Relaxed structures: Na(110) on Sn-ended Zr2SnC(0001) (211 MAX structure)

The metal film is strained to fit the substrate, and the learned potential PET-MAD placed it. DFT then relaxed the substrate's upper half and the film's two nearest planes, with the rest of the film rigid.

The strained film alone (32 Na atoms), relaxed in r2SCAN+rVV10:
32
Lattice="5.0483 -2.9146 0 8.4138 14.5731 0 0 0 34.9556" pbc="T T F"
Na 1.957 -1.083 20.477
Na 5.534 -0.74 20.467
Na 4.083 2.531 20.467
Na 7.667 2.896 20.458
Na 6.209 6.181 20.457
Na 9.78 6.562 20.457
Na 8.303 9.848 20.469
Na 11.86 10.227 20.468
Na 4.361 -2.468 23.449
Na 2.89 0.807 23.445
Na 6.471 1.168 23.433
Na 5.004 4.448 23.429
Na 8.582 4.811 23.427
Na 7.107 8.091 23.431
Na 10.68 8.461 23.434
Na 9.202 11.742 23.446
Na 1.72 -0.941 26.479
Na 5.296 -0.577 26.479
Na 3.823 2.702 26.479
Na 7.399 3.066 26.479
Na 5.927 6.345 26.479
Na 9.503 6.709 26.479
Na 8.03 9.988 26.479
Na 11.606 10.353 26.479
Na 4.244 -2.399 29.456
Na 2.772 0.88 29.456
Na 6.348 1.245 29.456
Na 4.875 4.524 29.456
Na 8.451 4.888 29.456
Na 6.979 8.167 29.456
Na 10.554 8.531 29.456
Na 9.082 11.81 29.456

The substrate's slab alone (20 C, 20 Sn and 40 Zr atoms), relaxed in r2SCAN+rVV10:
80
Lattice="5.0483 -2.9146 0 8.4138 14.5731 0 0 0 34.9556" pbc="T T F"
Zr 1.681 -0.967 5.5
Zr 5.047 -0.967 5.5
Zr 3.364 1.947 5.5
Zr 6.729 1.947 5.5
Zr 5.047 4.862 5.5
Zr 8.412 4.862 5.5
Zr 6.729 7.777 5.5
Zr 10.095 7.777 5.5
Zr 8.412 10.691 5.5
Zr 11.778 10.691 5.5
C 5.047 -2.91 6.723
C 3.364 0.004 6.723
C 6.73 0.004 6.723
C 5.047 2.919 6.723
C 8.412 2.919 6.723
C 6.729 5.834 6.723
C 10.095 5.834 6.723
C 8.412 8.748 6.723
C 11.778 8.748 6.723
C 10.095 11.663 6.723
Zr 3.364 -1.939 7.977
Zr 1.681 0.976 7.977
Zr 5.047 0.976 7.977
Zr 3.364 3.89 7.977
Zr 6.73 3.89 7.977
Zr 5.047 6.805 7.977
Zr 8.412 6.805 7.977
Zr 6.73 9.72 7.977
Zr 10.095 9.72 7.977
Zr 8.412 12.634 7.977
Sn 1.683 -0.972 10.399
Sn 5.048 -0.972 10.399
Sn 3.366 1.943 10.399
Sn 6.731 1.943 10.399
Sn 5.048 4.858 10.399
Sn 8.414 4.858 10.399
Sn 6.731 7.772 10.399
Sn 10.097 7.772 10.399
Sn 8.414 10.687 10.399
Sn 11.779 10.687 10.399
Zr 3.365 -1.943 12.805
Zr 1.683 0.971 12.805
Zr 5.048 0.972 12.805
Zr 3.365 3.886 12.805
Zr 6.731 3.886 12.805
Zr 5.048 6.801 12.805
Zr 8.414 6.801 12.805
Zr 6.731 9.715 12.805
Zr 10.097 9.715 12.805
Zr 8.414 12.63 12.805
C 0 0 14.052
C 3.365 0 14.052
C 1.683 2.914 14.052
C 5.048 2.914 14.052
C 3.365 5.829 14.052
C 6.731 5.829 14.052
C 5.048 8.744 14.052
C 8.414 8.744 14.052
C 6.731 11.658 14.052
C 10.097 11.658 14.052
Zr 1.683 -0.971 15.295
Zr 5.048 -0.971 15.295
Zr 3.366 1.944 15.295
Zr 6.731 1.944 15.295
Zr 5.048 4.858 15.295
Zr 8.414 4.858 15.295
Zr 6.731 7.773 15.295
Zr 10.097 7.773 15.295
Zr 8.414 10.687 15.295
Zr 11.78 10.687 15.295
Sn 3.365 -1.944 17.868
Sn 1.683 0.97 17.868
Sn 5.048 0.97 17.868
Sn 3.365 3.885 17.868
Sn 6.731 3.885 17.868
Sn 5.048 6.799 17.868
Sn 8.414 6.799 17.868
Sn 6.731 9.714 17.868
Sn 10.096 9.714 17.868
Sn 8.414 12.629 17.868

The strained film alone (32 Na atoms), relaxed in r2SCAN+rVV10:
32
Lattice="5.0483 -2.9146 0 8.4138 14.5731 0 0 0 34.9556" pbc="T T F"
Na 1.618 -0.881 19.997
Na 5.193 -0.516 19.997
Na 3.721 2.763 19.997
Na 7.297 3.127 19.997
Na 5.824 6.406 19.997
Na 9.4 6.77 19.997
Na 7.928 10.049 19.997
Na 11.504 10.414 19.997
Na 4.142 -2.338 22.973
Na 2.669 0.941 22.973
Na 6.245 1.305 22.973
Na 4.773 4.584 22.973
Na 8.349 4.949 22.973
Na 6.876 8.228 22.973
Na 10.452 8.592 22.973
Na 8.98 11.871 22.973
Na 1.618 -0.881 25.95
Na 5.193 -0.516 25.95
Na 3.721 2.763 25.95
Na 7.297 3.127 25.95
Na 5.824 6.406 25.95
Na 9.4 6.77 25.95
Na 7.928 10.049 25.95
Na 11.504 10.414 25.95
Na 4.142 -2.338 28.926
Na 2.669 0.941 28.926
Na 6.245 1.305 28.926
Na 4.773 4.584 28.926
Na 8.349 4.949 28.926
Na 6.876 8.228 28.926
Na 10.452 8.592 28.926
Na 8.98 11.871 28.926
